Relaxed structures from a DFT study of CH3C(CH2)CH2 adsorbed on Mo(321)

They can include metastable forms and reference structures, such as a clean host or a free molecule. Learned potentials proposed many of the starting structures, and made any amorphous part.

A slab (C4H7Mo66), relaxed in rev-vdW-DF2 with the first 30 atoms held:
77
Lattice="9.9571 0 0 -1.9914 11.1768 0 0 0 25" pbc="T T F"
Mo 0 0 6
Mo 7.966 1.863 6
Mo 5.974 3.726 6
Mo 3.983 5.588 6
Mo 1.991 7.451 6
Mo 0 9.314 6
Mo 2.987 0.532 6.841
Mo 0.996 2.395 6.841
Mo 8.961 4.258 6.841
Mo 6.97 6.121 6.841
Mo 4.978 7.983 6.841
Mo 2.987 9.846 6.841
Mo 5.974 1.065 7.683
Mo 3.983 2.927 7.683
Mo 1.991 4.79 7.683
Mo 0 6.653 7.683
Mo 7.966 8.516 7.683
Mo 5.974 10.379 7.683
Mo 8.961 1.597 8.525
Mo 6.97 3.46 8.525
Mo 4.978 5.322 8.525
Mo 2.987 7.185 8.525
Mo 0.996 9.048 8.525
Mo -0.996 10.911 8.525
Mo 3.983 0.266 9.366
Mo 1.991 2.129 9.366
Mo 0 3.992 9.366
Mo 7.966 5.854 9.366
Mo 5.974 7.717 9.366
Mo 3.983 9.58 9.366
Mo 6.993 0.797 10.219
Mo 4.995 2.654 10.223
Mo 3.004 4.516 10.216
Mo 1.013 6.388 10.214
Mo -0.976 8.25 10.216
Mo 6.993 10.111 10.219
Mo 0.043 1.31 11.065
Mo 8 3.171 11.066
Mo 6.012 5.027 11.067
Mo 4.021 6.891 11.069
Mo 2.029 8.756 11.068
Mo 0.046 10.624 11.069
Mo 3.014 1.855 11.916
Mo 1.002 3.736 11.852
Mo -0.979 5.59 11.874
Mo 7.004 7.434 11.906
Mo 5.012 9.297 11.903
Mo 3.026 11.162 11.91
Mo 7.985 0.519 12.772
Mo 5.986 2.37 12.793
Mo 3.984 4.228 12.786
Mo 1.994 6.085 12.766
Mo 0.01 7.957 12.774
Mo 7.984 9.836 12.769
Mo 0.975 1.101 13.459
Mo 8.978 2.969 13.455
Mo 6.961 4.822 13.467
Mo 4.943 6.676 13.47
Mo 2.95 8.543 13.476
Mo 0.967 10.406 13.482
Mo 7.951 7.155 14.226
Mo 5.947 9.023 14.221
Mo 3.971 10.868 14.235
Mo 3.967 1.552 14.283
Mo 0.029 5.29 14.272
Mo 2.041 3.452 14.353
H 3.45 6.135 16.141
H 4.709 4.868 16.187
C 3.053 2.715 16.283
C 1.285 4.491 16.29
C 2.685 4.121 16.371
H 4.122 2.517 16.505
H 1.092 5.559 16.513
C 3.734 5.173 16.599
H 2.388 1.983 16.762
H 0.55 3.82 16.755
H 3.858 5.339 17.686

A slab (C4H7Mo66), relaxed in rev-vdW-DF2 with the first 30 atoms held:
77
Lattice="9.9571 0 0 -1.9914 11.1768 0 0 0 25" pbc="T T F"
Mo 0 0 6
Mo 7.966 1.863 6
Mo 5.974 3.726 6
Mo 3.983 5.588 6
Mo 1.991 7.451 6
Mo 0 9.314 6
Mo 2.987 0.532 6.841
Mo 0.996 2.395 6.841
Mo 8.961 4.258 6.841
Mo 6.97 6.121 6.841
Mo 4.978 7.983 6.841
Mo 2.987 9.846 6.841
Mo 5.974 1.065 7.683
Mo 3.983 2.927 7.683
Mo 1.991 4.79 7.683
Mo 0 6.653 7.683
Mo 7.966 8.516 7.683
Mo 5.974 10.379 7.683
Mo 8.961 1.597 8.525
Mo 6.97 3.46 8.525
Mo 4.978 5.322 8.525
Mo 2.987 7.185 8.525
Mo 0.996 9.048 8.525
Mo -0.996 10.911 8.525
Mo 3.983 0.266 9.366
Mo 1.991 2.129 9.366
Mo 0 3.992 9.366
Mo 7.966 5.854 9.366
Mo 5.974 7.717 9.366
Mo 3.983 9.58 9.366
Mo 6.989 0.799 10.216
Mo 5.001 2.66 10.219
Mo 3.01 4.523 10.219
Mo 1.012 6.38 10.223
Mo -0.979 8.241 10.216
Mo 6.987 10.114 10.214
Mo 0.037 1.305 11.068
Mo 8.012 3.173 11.069
Mo 6.017 5.035 11.065
Mo 4.017 6.897 11.066
Mo 2.029 8.753 11.067
Mo 0.038 10.616 11.068
Mo 3.021 1.846 11.903
Mo 1.034 3.711 11.91
Mo -0.969 5.581 11.916
Mo 6.976 7.462 11.852
Mo 4.995 9.316 11.874
Mo 3.021 11.16 11.905
Mo 7.975 0.506 12.774
Mo 5.993 2.385 12.769
Mo 4.002 4.245 12.772
Mo 2.003 6.096 12.793
Mo 0.001 7.954 12.786
Mo 7.967 9.811 12.766
Mo 0.958 1.092 13.475
Mo 8.933 2.955 13.482
Mo 6.95 4.827 13.459
Mo 4.995 6.695 13.455
Mo 2.978 8.548 13.467
Mo 0.96 10.401 13.47
Mo 3.955 1.572 14.221
Mo 1.98 3.417 14.235
Mo 3.967 10.881 14.226
Mo -0.016 5.279 14.283
Mo 6.002 9.016 14.271
Mo 8.015 7.178 14.353
H -0.552 9.87 16.146
H 0.717 8.612 16.183
C -0.928 6.446 16.284
C 7.253 8.216 16.289
C -1.302 7.851 16.371
H 0.142 6.253 16.504
H 7.057 9.283 16.512
C -0.259 8.908 16.599
H 8.367 5.712 16.764
H 6.52 7.542 16.754
H -0.133 9.072 17.686

A slab (C4H7Mo66), relaxed in rev-vdW-DF2 with the first 30 atoms held:
77
Lattice="9.9571 0 0 -1.9914 11.1768 0 0 0 25" pbc="T T F"
Mo 0 0 6
Mo 7.966 1.863 6
Mo 5.974 3.726 6
Mo 3.983 5.588 6
Mo 1.991 7.451 6
Mo 0 9.314 6
Mo 2.987 0.532 6.841
Mo 0.996 2.395 6.841
Mo 8.961 4.258 6.841
Mo 6.97 6.121 6.841
Mo 4.978 7.983 6.841
Mo 2.987 9.846 6.841
Mo 5.974 1.065 7.683
Mo 3.983 2.927 7.683
Mo 1.991 4.79 7.683
Mo 0 6.653 7.683
Mo 7.966 8.516 7.683
Mo 5.974 10.379 7.683
Mo 8.961 1.597 8.525
Mo 6.97 3.46 8.525
Mo 4.978 5.322 8.525
Mo 2.987 7.185 8.525
Mo 0.996 9.048 8.525
Mo -0.996 10.911 8.525
Mo 3.983 0.266 9.366
Mo 1.991 2.129 9.366
Mo 0 3.992 9.366
Mo 7.966 5.854 9.366
Mo 5.974 7.717 9.366
Mo 3.983 9.58 9.366
Mo 6.993 0.799 10.225
Mo 5 2.657 10.22
Mo 3.009 4.514 10.22
Mo 1.013 6.38 10.213
Mo -0.974 8.247 10.21
Mo 6.994 10.11 10.217
Mo 7.99 3.174 11.05
Mo 0.039 1.313 11.072
Mo 6.014 5.026 11.079
Mo 4.023 6.892 11.069
Mo 2.03 8.754 11.063
Mo 0.043 10.624 11.062
Mo 3.019 1.856 11.927
Mo 1.007 3.721 11.888
Mo -0.985 5.585 11.883
Mo 7.009 7.435 11.901
Mo 5.014 9.292 11.899
Mo 3.021 11.156 11.904
Mo 7.978 0.52 12.752
Mo 5.997 2.383 12.783
Mo 4.016 4.252 12.79
Mo 2.03 6.087 12.761
Mo 0.03 7.96 12.762
Mo 7.992 9.84 12.77
Mo 0.997 1.034 13.487
Mo 8.982 2.956 13.49
Mo 6.973 4.829 13.482
Mo 4.955 6.685 13.485
Mo 2.958 8.523 13.479
Mo 0.978 10.391 13.484
Mo 3.975 1.568 14.234
Mo 7.965 7.178 14.241
Mo 5.945 9.024 14.214
Mo 3.959 10.877 14.214
Mo 1.88 3.444 14.311
Mo -0.015 5.426 14.292
C 0.239 2.116 15.469
H 9.09 2.415 15.533
H 0.304 1.03 15.718
C 0.834 4.382 16.189
C 1.108 2.957 16.301
H -0.279 4.608 16.254
H 1.401 5.052 16.848
H 2.336 1.375 17.119
C 1.959 2.373 17.396
H 2.82 3.021 17.619
H 1.374 2.264 18.328

A slab (C4H7Mo66), relaxed in rev-vdW-DF2 with the first 30 atoms held:
77
Lattice="9.9571 0 0 -1.9914 11.1768 0 0 0 25" pbc="T T F"
Mo 0 0 6
Mo 7.966 1.863 6
Mo 5.974 3.726 6
Mo 3.983 5.588 6
Mo 1.991 7.451 6
Mo 0 9.314 6
Mo 2.987 0.532 6.841
Mo 0.996 2.395 6.841
Mo 8.961 4.258 6.841
Mo 6.97 6.121 6.841
Mo 4.978 7.983 6.841
Mo 2.987 9.846 6.841
Mo 5.974 1.065 7.683
Mo 3.983 2.927 7.683
Mo 1.991 4.79 7.683
Mo 0 6.653 7.683
Mo 7.966 8.516 7.683
Mo 5.974 10.379 7.683
Mo 8.961 1.597 8.525
Mo 6.97 3.46 8.525
Mo 4.978 5.322 8.525
Mo 2.987 7.185 8.525
Mo 0.996 9.048 8.525
Mo -0.996 10.911 8.525
Mo 3.983 0.266 9.366
Mo 1.991 2.129 9.366
Mo 0 3.992 9.366
Mo 7.966 5.854 9.366
Mo 5.974 7.717 9.366
Mo 3.983 9.58 9.366
Mo 6.986 0.797 10.212
Mo 4.999 2.663 10.215
Mo 3.011 4.522 10.22
Mo 1.02 6.385 10.22
Mo -0.976 8.239 10.223
Mo 6.986 10.103 10.217
Mo 0.035 1.305 11.067
Mo 8.003 3.163 11.07
Mo 6.017 5.035 11.07
Mo 4.025 6.896 11.069
Mo 2.025 8.761 11.068
Mo 0.036 10.617 11.07
Mo 4.993 0.006 11.875
Mo 3.022 1.848 11.902
Mo 1.03 3.707 11.904
Mo -0.954 5.57 11.91
Mo 7 7.448 11.917
Mo 4.977 9.32 11.862
Mo 7.974 0.481 12.772
Mo 5.993 2.36 12.773
Mo 4.003 4.242 12.773
Mo 2.015 6.109 12.774
Mo 0.013 7.962 12.79
Mo 7.988 9.825 12.774
Mo 2.984 8.57 13.445
Mo 0.96 1.088 13.476
Mo 8.928 2.938 13.479
Mo 6.947 4.819 13.479
Mo 4.965 6.693 13.467
Mo 0.975 10.421 13.475
Mo 3.963 1.568 14.226
Mo 1.956 3.429 14.223
Mo -0.013 5.279 14.231
Mo 7.942 7.143 14.278
Mo 5.965 9.002 14.344
Mo 4.005 10.891 14.281
C 7.011 8.293 16.27
C 5.185 10 16.297
C 5.62 8.635 16.51
H 7.769 9.052 16.507
H 5.886 10.811 16.536
H 4.915 6.584 16.598
H 7.3 7.277 16.608
H 3.618 7.809 16.641
H 4.152 10.207 16.641
C 4.644 7.586 16.971
H 4.643 7.543 18.076

A slab (C4H7Mo66), relaxed in rev-vdW-DF2 with the first 30 atoms held:
77
Lattice="9.9571 0 0 -1.9914 11.1768 0 0 0 25" pbc="T T F"
Mo 0 0 6
Mo 7.966 1.863 6
Mo 5.974 3.726 6
Mo 3.983 5.588 6
Mo 1.991 7.451 6
Mo 0 9.314 6
Mo 2.987 0.532 6.841
Mo 0.996 2.395 6.841
Mo 8.961 4.258 6.841
Mo 6.97 6.121 6.841
Mo 4.978 7.983 6.841
Mo 2.987 9.846 6.841
Mo 5.974 1.065 7.683
Mo 3.983 2.927 7.683
Mo 1.991 4.79 7.683
Mo 0 6.653 7.683
Mo 7.966 8.516 7.683
Mo 5.974 10.379 7.683
Mo 8.961 1.597 8.525
Mo 6.97 3.46 8.525
Mo 4.978 5.322 8.525
Mo 2.987 7.185 8.525
Mo 0.996 9.048 8.525
Mo -0.996 10.911 8.525
Mo 3.983 0.266 9.366
Mo 1.991 2.129 9.366
Mo 0 3.992 9.366
Mo 7.966 5.854 9.366
Mo 5.974 7.717 9.366
Mo 3.983 9.58 9.366
Mo 6.992 0.792 10.215
Mo 5.003 2.657 10.227
Mo 3.006 4.516 10.225
Mo 1.019 6.376 10.214
Mo -0.971 8.24 10.215
Mo 6.995 10.102 10.209
Mo 6.001 5.033 11.049
Mo 0.038 1.309 11.061
Mo 7.998 3.185 11.077
Mo 4.023 6.893 11.078
Mo 2.033 8.754 11.072
Mo 0.039 10.617 11.067
Mo 3.017 1.833 11.899
Mo 1.025 3.718 11.921
Mo -0.956 5.592 11.912
Mo 7.002 7.421 11.905
Mo 5.022 9.299 11.902
Mo 3.024 11.147 11.9
Mo 7.994 0.529 12.765
Mo 5.982 2.379 12.756
Mo 4.002 4.244 12.757
Mo 2.05 6.125 12.781
Mo 0.055 7.964 12.781
Mo 8.012 9.824 12.763
Mo 0.974 1.081 13.486
Mo 8.964 2.898 13.494
Mo 4.975 6.692 13.5
Mo 2.978 8.541 13.497
Mo 0.967 10.393 13.495
Mo 6.965 4.766 13.599
Mo 3.958 1.554 14.214
Mo 1.978 3.444 14.219
Mo -0.032 5.305 14.236
Mo 7.886 7.294 14.244
Mo 5.95 9.118 14.243
Mo 3.964 10.875 14.224
C 8.176 4.017 15.464
C 6.452 5.783 15.58
H 8.401 2.957 15.737
C 6.772 4.367 15.74
H 5.438 6.067 15.924
H 8.921 4.687 16.02
H 7.203 6.48 16.082
H 6.06 2.386 16.212
H 4.805 3.663 16.255
C 5.862 3.438 16.486
H 6 3.539 17.578
